Relaxed crystal structures

Sb2S (P-3m1), relaxed in r2SCAN+D4:
{"group": "P-3m1", "cell": {"a": 4.09, "c": 17.185}, "sites": [["Sb", "2c", 0, 0, 0.3298], ["Sb", "2d", "1/3", "2/3", 0.0981], ["Sb", "2d", "1/3", "2/3", 0.423], ["S", "1a", 0, 0, 0], ["S", "2d", "1/3", "2/3", 0.8241]]}

La3Pt4 (R-3), relaxed in r2SCAN+D4:
{"group": "R-3", "cell": {"a": 13.878, "c": 5.814}, "sites": [["La", "18f", 0.0423, 0.2088, 0.2412], ["Pt", "3a", 0, 0, 0], ["Pt", "3b", 0, 0, 0.5], ["Pt", "18f", 0.0551, 0.4455, 0.3881]]}

Pt5Ag7 (Pm), relaxed in r2SCAN+D4:
{"group": "Pm", "cell": {"a": 8.056, "b": 2.797, "c": 8.559, "beta": 90.87}, "sites": [["Pt", "1a", 0, 0, 0], ["Pt", "1a", 0.0067, 0, 0.3306], ["Pt", "1a", 0.4875, 0, 0.3249], ["Pt", "1b", 0.2446, 0.5, 0.164], ["Pt", "1b", 0.7593, 0.5, 0.8404], ["Ag", "1a", 0.4998, 0, 0.9964], ["Ag", "1a", 0.5101, 0, 0.6673], ["Ag", "1a", 0.9947, 0, 0.6619], ["Ag", "1b", 0.2472, 0.5, 0.8315], ["Ag", "1b", 0.2518, 0.5, 0.5033], ["Ag", "1b", 0.7477, 0.5, 0.4892], ["Ag", "1b", 0.7487, 0.5, 0.1692]]}

Pt5Ag7 (P-3m1), relaxed in r2SCAN+D4:
{"group": "P-3m1", "cell": {"a": 2.796, "c": 28.335}, "sites": [["Pt", "1a", 0, 0, 0], ["Ag", "2d", "1/3", "2/3", 0.0831], ["Pt", "2d", "1/3", "2/3", 0.8338], ["Ag", "2c", 0, 0, 0.2495], ["Ag", "2d", "1/3", "2/3", 0.3336], ["Pt", "2d", "1/3", "2/3", 0.5831], ["Ag", "1b", 0, 0, 0.5]]}

Zr3Se (P42/n), relaxed in r2SCAN+D4:
{"group": "P4_2/n", "origin": 2, "cell": {"a": 10.93, "c": 5.489}, "sites": [["Zr", "8g", 0.0357, 0.5673, 0.2334], ["Zr", "8g", 0.1092, 0.2256, 0.035], ["Zr", "8g", 0.1471, 0.6643, 0.7039], ["Se", "8g", 0.0438, 0.2131, 0.5399]]}

La2Au (Pnma), relaxed in r2SCAN+D4:
{"group": "Pnma", "cell": {"a": 7.428, "b": 5.152, "c": 9.477}, "sites": [["La", "4c", -0.0001, 0.25, 0.1737], ["La", "4c", 0.1517, 0.25, 0.592], ["Au", "4c", 0.242, 0.25, 0.9088]]}
